Relaxed structures: Fm-3m Mg2Sn(111) on Fm-3m NaBr(100)

7 cells of Mg2Sn(111) on 8 of NaBr(100), with [1-21] along [011]; the film is strained by +0.9% and −0.1% in the plane and −0.1% along its normal. The learned potential PET-MAD placed the film on the substrate, for up to three pairs of terminations. DFT then relaxed up to 6 Å on each side of the interface, with the rest of the substrate held and the rest of the film rigid, and the same atoms of each slab alone.

The interface (56 Br, 84 Mg, 56 Na and 42 Sn atoms), relaxed in r2SCAN+rVV10:
238
Lattice="-8.3299 0 0 -4.165 -16.6598 0 0 0 56" pbc="T T F"
Br -10.411 -14.583 7.245
Br -6.246 -14.583 7.245
Br -10.411 -10.418 7.245
Br -6.246 -10.418 7.245
Br -6.246 -6.253 7.245
Br -2.081 -6.253 7.245
Br -6.246 -2.088 7.245
Br -2.081 -2.088 7.245
Na -8.327 -12.498 7.374
Na -4.162 -12.498 7.374
Na -8.327 -8.333 7.374
Na -4.162 -8.333 7.374
Na -8.327 -4.168 7.374
Na -4.162 -4.168 7.374
Na -8.327 -0.003 7.374
Na -4.162 -0.003 7.374
Na -10.404 -14.575 10.235
Na -6.239 -14.575 10.235
Na -10.404 -10.41 10.235
Na -6.239 -10.41 10.235
Na -6.239 -6.245 10.235
Na -2.074 -6.245 10.235
Na -6.239 -2.08 10.235
Na -2.074 -2.08 10.235
Br -8.33 -12.498 10.273
Br -4.165 -12.498 10.273
Br -8.33 -8.333 10.273
Br -4.165 -8.333 10.273
Br -8.33 -4.168 10.273
Br -4.165 -4.168 10.273
Br -4.165 -0.003 10.273
Br 0 -0.003 10.273
Br -10.412 -14.577 13.205
Br -6.247 -14.577 13.205
Na -8.33 -12.495 13.205
Na -4.165 -12.495 13.205
Br -10.412 -10.412 13.205
Br -6.247 -10.412 13.205
Na -8.33 -8.33 13.205
Na -4.165 -8.33 13.205
Br -6.247 -6.247 13.205
Br -2.083 -6.247 13.205
Na -8.33 -4.165 13.205
Na -4.165 -4.165 13.205
Br -6.247 -2.083 13.205
Br -2.083 -2.083 13.205
Na -4.165 0 13.205
Na 0 0 13.205
Na -10.412 -14.577 16.15
Na -6.247 -14.577 16.15
Br -8.33 -12.495 16.15
Br -4.165 -12.495 16.15
Na -10.412 -10.412 16.15
Na -6.247 -10.412 16.15
Br -8.33 -8.33 16.15
Br -4.165 -8.33 16.15
Na -6.247 -6.247 16.15
Na -2.083 -6.247 16.15
Br -8.33 -4.165 16.15
Br -4.165 -4.165 16.15
Na -6.247 -2.083 16.15
Na -2.083 -2.083 16.15
Br -4.165 0 16.15
Br 0 0 16.15
Br -10.412 -14.577 19.095
Br -6.247 -14.577 19.095
Na -8.33 -12.495 19.095
Na -4.165 -12.495 19.095
Br -10.412 -10.412 19.095
Br -6.247 -10.412 19.095
Na -8.33 -8.33 19.095
Na -4.165 -8.33 19.095
Br -6.247 -6.247 19.095
Br -2.083 -6.247 19.095
Na -8.33 -4.165 19.095
Na -4.165 -4.165 19.095
Br -6.247 -2.083 19.095
Br -2.083 -2.083 19.095
Na -4.165 0 19.095
Na 0 0 19.095
Na -10.4 -14.581 21.992
Na -6.271 -14.569 22.008
Br -8.368 -12.496 22.043
Br -4.138 -12.496 22.04
Na -10.399 -10.411 21.993
Na -6.271 -10.424 22.01
Na -2.077 -6.229 22.03
Na -6.241 -2.101 22.027
Br -8.357 -8.315 22.068
Br -4.141 -8.33 22.066
Na -6.252 -6.273 22.062
Br -8.327 -4.158 22.107
Br -4.164 -4.174 22.107
Na -2.088 -2.059 22.062
Br -8.306 -0.003 22.064
Br -4.193 -0.016 22.065
Br -6.297 -14.534 24.862
Br -6.297 -10.463 24.866
Na -4.166 -16.543 25.001
Br -10.391 -14.577 25.008
Na -4.196 -12.499 24.961
Br -10.39 -10.412 25.009
Na -4.167 -8.456 25.003
Br -6.24 -6.405 25.04
Br -2.053 -6.16 25.048
Br -6.218 -2.166 25.047
Br -2.08 -1.928 25.032
Na -8.338 -16.649 25.082
Na -8.313 -12.497 25.099
Na -8.338 -8.34 25.082
Na -4.169 -4.242 25.103
Na -8.336 -4.081 25.1
Mg -10.175 -14.825 27.738
Mg -10.175 -10.136 27.739
Mg -6.029 -7.597 27.791
Mg -1.861 -5.441 27.762
Mg -6.025 -2.86 27.761
Mg -1.863 -0.697 27.803
Mg -6.002 -12.476 27.99
Sn -4.611 -14.906 28.496
Sn -8.76 -12.48 28.528
Sn -4.612 -10.047 28.496
Sn -8.767 -7.765 28.526
Sn -4.606 -5.262 28.529
Sn -8.771 -3.036 28.528
Sn -4.602 -0.535 28.526
Mg -7.39 -14.881 29.58
Mg -3.185 -12.478 29.571
Mg -7.389 -10.075 29.58
Mg -3.213 -7.708 29.576
Mg -7.381 -5.34 29.585
Mg -3.216 -2.959 29.586
Mg -7.376 -0.589 29.576
Mg -4.583 -14.868 31.467
Mg -8.738 -12.479 31.485
Mg -4.583 -10.089 31.466
Mg -8.746 -7.729 31.483
Mg -4.582 -5.322 31.481
Mg -8.747 -2.977 31.481
Mg -4.581 -0.57 31.484
Sn -7.354 -14.859 32.478
Sn -3.189 -12.479 32.478
Sn -7.354 -10.099 32.478
Sn -3.189 -7.719 32.478
Sn -7.354 -5.339 32.478
Sn -3.189 -2.959 32.478
Sn -7.354 -0.579 32.478
Mg -10.131 -14.859 33.45
Mg -5.966 -12.479 33.45
Mg -10.131 -10.099 33.45
Mg -5.966 -7.719 33.45
Mg -1.801 -5.339 33.45
Mg -5.966 -2.959 33.45
Mg -1.801 -0.579 33.45
Mg -7.354 -14.859 35.394
Mg -3.189 -12.479 35.394
Mg -7.354 -10.099 35.394
Mg -3.189 -7.719 35.394
Mg -7.354 -5.339 35.394
Mg -3.189 -2.959 35.394
Mg -7.354 -0.579 35.394
Sn -10.131 -14.859 36.366
Sn -5.966 -12.479 36.366
Sn -10.131 -10.099 36.366
Sn -5.966 -7.719 36.366
Sn -1.801 -5.339 36.366
Sn -5.966 -2.959 36.366
Sn -1.801 -0.579 36.366
Mg -4.578 -14.859 37.338
Mg -8.743 -12.479 37.338
Mg -4.578 -10.099 37.338
Mg -8.743 -7.719 37.338
Mg -4.578 -5.339 37.338
Mg -8.743 -2.959 37.338
Mg -4.578 -0.579 37.338
Mg -10.131 -14.859 39.281
Mg -5.966 -12.479 39.281
Mg -10.131 -10.099 39.281
Mg -5.966 -7.719 39.281
Mg -1.801 -5.339 39.281
Mg -5.966 -2.959 39.281
Mg -1.801 -0.579 39.281
Sn -4.578 -14.859 40.253
Sn -8.743 -12.479 40.253
Sn -4.578 -10.099 40.253
Sn -8.743 -7.719 40.253
Sn -4.578 -5.339 40.253
Sn -8.743 -2.959 40.253
Sn -4.578 -0.579 40.253
Mg -7.354 -14.859 41.225
Mg -3.189 -12.479 41.225
Mg -7.354 -10.099 41.225
Mg -3.189 -7.719 41.225
Mg -7.354 -5.339 41.225
Mg -3.189 -2.959 41.225
Mg -7.354 -0.579 41.225
Mg -4.578 -14.859 43.169
Mg -8.743 -12.479 43.169
Mg -4.578 -10.099 43.169
Mg -8.743 -7.719 43.169
Mg -4.578 -5.339 43.169
Mg -8.743 -2.959 43.169
Mg -4.578 -0.579 43.169
Sn -7.354 -14.859 44.141
Sn -3.189 -12.479 44.141
Sn -7.354 -10.099 44.141
Sn -3.189 -7.719 44.141
Sn -7.354 -5.339 44.141
Sn -3.189 -2.959 44.141
Sn -7.354 -0.579 44.141
Mg -10.125 -14.86 45.141
Mg -5.96 -12.48 45.141
Mg -10.125 -10.1 45.141
Mg -5.96 -7.72 45.141
Mg -1.795 -5.34 45.141
Mg -5.96 -2.96 45.141
Mg -1.795 -0.58 45.141
Mg -7.352 -14.861 47.029
Mg -3.187 -12.481 47.029
Mg -7.352 -10.101 47.029
Mg -3.187 -7.721 47.029
Mg -7.352 -5.341 47.029
Mg -3.187 -2.961 47.029
Mg -7.352 -0.581 47.029
Sn -10.131 -14.863 48.114
Sn -5.966 -12.483 48.114
Sn -10.131 -10.103 48.114
Sn -5.966 -7.723 48.114
Sn -1.802 -5.343 48.114
Sn -5.966 -2.963 48.114
Sn -1.801 -0.583 48.114
Mg -4.573 -14.861 48.752
Mg -8.738 -12.481 48.752
Mg -4.573 -10.101 48.752
Mg -8.738 -7.721 48.752
Mg -4.573 -5.341 48.752
Mg -8.738 -2.961 48.752
Mg -4.573 -0.581 48.752

The strained slab of Fm-3m Mg2Sn(111) alone (84 Mg and 42 Sn atoms), relaxed in r2SCAN+rVV10:
126
Lattice="-8.3299 0 0 -4.165 -16.6598 0 0 0 34.56" pbc="T T F"
Mg -10.142 -14.856 6.836
Mg -5.976 -12.477 6.84
Mg -10.142 -10.098 6.836
Mg -5.975 -7.717 6.836
Mg -1.811 -5.339 6.838
Mg -5.976 -2.956 6.838
Mg -1.81 -0.577 6.837
Sn -4.585 -14.859 7.481
Sn -8.749 -12.479 7.48
Sn -4.585 -10.098 7.481
Sn -8.75 -7.72 7.48
Sn -4.584 -5.337 7.48
Sn -8.749 -2.959 7.48
Sn -4.585 -0.577 7.48
Mg -7.358 -14.86 8.562
Mg -3.191 -12.479 8.561
Mg -7.357 -10.098 8.562
Mg -3.194 -7.719 8.561
Mg -7.357 -5.341 8.562
Mg -3.193 -2.958 8.562
Mg -7.359 -0.579 8.562
Mg -4.582 -14.856 10.446
Mg -8.746 -12.477 10.446
Mg -4.582 -10.097 10.445
Mg -8.747 -7.717 10.446
Mg -4.582 -5.336 10.446
Mg -8.746 -2.957 10.446
Mg -4.582 -0.576 10.446
Sn -7.356 -14.856 11.45
Sn -3.191 -12.476 11.45
Sn -7.356 -10.096 11.45
Sn -3.191 -7.716 11.45
Sn -7.356 -5.336 11.45
Sn -3.191 -2.956 11.45
Sn -7.356 -0.576 11.45
Mg -10.132 -14.856 12.422
Mg -5.967 -12.476 12.422
Mg -10.132 -10.096 12.422
Mg -5.967 -7.716 12.422
Mg -1.802 -5.336 12.422
Mg -5.967 -2.956 12.422
Mg -1.802 -0.576 12.422
Mg -7.356 -14.856 14.366
Mg -3.191 -12.476 14.366
Mg -7.356 -10.096 14.366
Mg -3.191 -7.716 14.366
Mg -7.356 -5.336 14.366
Mg -3.191 -2.956 14.366
Mg -7.356 -0.576 14.366
Sn -10.132 -14.856 15.338
Sn -5.967 -12.476 15.338
Sn -10.132 -10.096 15.338
Sn -5.967 -7.716 15.338
Sn -1.802 -5.336 15.338
Sn -5.967 -2.956 15.338
Sn -1.802 -0.576 15.338
Mg -4.579 -14.856 16.31
Mg -8.744 -12.476 16.31
Mg -4.579 -10.096 16.31
Mg -8.744 -7.716 16.31
Mg -4.579 -5.336 16.31
Mg -8.744 -2.956 16.31
Mg -4.579 -0.576 16.31
Mg -10.132 -14.856 18.254
Mg -5.967 -12.476 18.254
Mg -10.132 -10.096 18.254
Mg -5.967 -7.716 18.254
Mg -1.802 -5.336 18.254
Mg -5.967 -2.956 18.254
Mg -1.802 -0.576 18.254
Sn -4.579 -14.856 19.226
Sn -8.744 -12.476 19.226
Sn -4.579 -10.096 19.226
Sn -8.744 -7.716 19.226
Sn -4.579 -5.336 19.226
Sn -8.744 -2.956 19.226
Sn -4.579 -0.576 19.226
Mg -7.356 -14.856 20.197
Mg -3.191 -12.476 20.197
Mg -7.356 -10.096 20.197
Mg -3.191 -7.716 20.197
Mg -7.356 -5.336 20.197
Mg -3.191 -2.956 20.197
Mg -7.356 -0.576 20.197
Mg -4.579 -14.856 22.141
Mg -8.744 -12.476 22.141
Mg -4.579 -10.096 22.141
Mg -8.744 -7.716 22.141
Mg -4.579 -5.336 22.141
Mg -8.744 -2.956 22.141
Mg -4.579 -0.576 22.141
Sn -7.356 -14.856 23.113
Sn -3.191 -12.476 23.113
Sn -7.356 -10.096 23.113
Sn -3.191 -7.716 23.113
Sn -7.356 -5.336 23.113
Sn -3.191 -2.956 23.113
Sn -7.356 -0.576 23.113
Mg -10.127 -14.857 24.114
Mg -5.962 -12.477 24.114
Mg -10.127 -10.097 24.114
Mg -5.962 -7.717 24.114
Mg -1.797 -5.337 24.114
Mg -5.962 -2.957 24.114
Mg -1.797 -0.577 24.114
Mg -7.353 -14.858 26.001
Mg -3.188 -12.478 26.001
Mg -7.353 -10.098 26.001
Mg -3.188 -7.718 26.001
Mg -7.353 -5.338 26.001
Mg -3.188 -2.958 26.001
Mg -7.353 -0.578 26.001
Sn -10.133 -14.86 27.087
Sn -5.968 -12.48 27.087
Sn -10.133 -10.1 27.087
Sn -5.968 -7.72 27.087
Sn -1.803 -5.34 27.087
Sn -5.968 -2.96 27.087
Sn -1.803 -0.58 27.087
Mg -4.574 -14.858 27.724
Mg -8.739 -12.478 27.724
Mg -4.574 -10.098 27.724
Mg -8.739 -7.718 27.724
Mg -4.574 -5.338 27.724
Mg -8.739 -2.958 27.724
Mg -4.574 -0.578 27.724
